Relaxed crystal structures

AgTaO3 (P4/mbm), relaxed in r2SCAN:
{"group": "P4/mbm", "cell": {"a": 5.537, "c": 3.964}, "sites": [["Ag", "2c", 0, 0.5, 0.5], ["Ta", "2a", 0, 0, 0], ["O", "2b", 0, 0, 0.5], ["O", "4g", 0.2044, 0.7044, 0]]}

KPaO3 (P4/mbm), relaxed in r2SCAN:
{"group": "P4/mbm", "cell": {"a": 6.148, "c": 4.36}, "sites": [["K", "2c", 0, 0.5, 0.5], ["Pa", "2a", 0, 0, 0], ["O", "2b", 0, 0, 0.5], ["O", "4g", 0.2319, 0.7319, 0]]}

SrHfO3 (P4/mbm), relaxed in r2SCAN:
{"group": "P4/mbm", "cell": {"a": 5.748, "c": 4.151}, "sites": [["Sr", "2c", 0, 0.5, 0.5], ["Hf", "2a", 0, 0, 0], ["O", "2b", 0, 0, 0.5], ["O", "4g", 0.1983, 0.6983, 0]]}

BaThO3 (P4/mbm), relaxed in r2SCAN:
{"group": "P4/mbm", "cell": {"a": 6.327, "c": 4.606}, "sites": [["Ba", "2c", 0, 0.5, 0.5], ["Th", "2a", 0, 0, 0], ["O", "2b", 0, 0, 0.5], ["O", "4g", 0.1816, 0.6816, 0]]}

LiYH2O (P4/mbm), relaxed in r2SCAN:
{"group": "P4/mbm", "cell": {"a": 4.821, "c": 3.917}, "sites": [["Y", "2c", 0, 0.5, 0.5], ["Li", "2a", 0, 0, 0], ["O", "2b", 0, 0, 0.5], ["H", "4g", 0.1713, 0.6713, 0]]}

CaTiO3 (P4/mbm), relaxed in r2SCAN:
{"group": "P4/mbm", "cell": {"a": 5.364, "c": 3.895}, "sites": [["Ca", "2c", 0, 0.5, 0.5], ["Ti", "2a", 0, 0, 0], ["O", "2b", 0, 0, 0.5], ["O", "4g", 0.1929, 0.6929, 0]]}

SrScHO2 (P4/mbm), relaxed in r2SCAN:
{"group": "P4/mbm", "cell": {"a": 5.807, "c": 3.852}, "sites": [["Sr", "2c", 0, 0.5, 0.5], ["Sc", "2a", 0, 0, 0], ["H", "2b", 0, 0, 0.5], ["O", "4g", 0.2307, 0.7307, 0]]}

RaThO3 (P4/mbm), relaxed in r2SCAN:
{"group": "P4/mbm", "cell": {"a": 6.406, "c": 4.635}, "sites": [["Ra", "2c", 0, 0.5, 0.5], ["Th", "2a", 0, 0, 0], ["O", "2b", 0, 0, 0.5], ["O", "4g", 0.1943, 0.6943, 0]]}

RaPaO2N (P4/mbm), relaxed in r2SCAN:
{"group": "P4/mbm", "cell": {"a": 6.357, "c": 4.373}, "sites": [["Ra", "2c", 0, 0.5, 0.5], ["Pa", "2a", 0, 0, 0], ["N", "2b", 0, 0, 0.5], ["O", "4g", 0.2259, 0.7259, 0]]}

BaPaO2N (P4/mbm), relaxed in r2SCAN:
{"group": "P4/mbm", "cell": {"a": 6.246, "c": 4.38}, "sites": [["Ba", "2c", 0, 0.5, 0.5], ["Pa", "2a", 0, 0, 0], ["N", "2b", 0, 0, 0.5], ["O", "4g", 0.1995, 0.6995, 0]]}
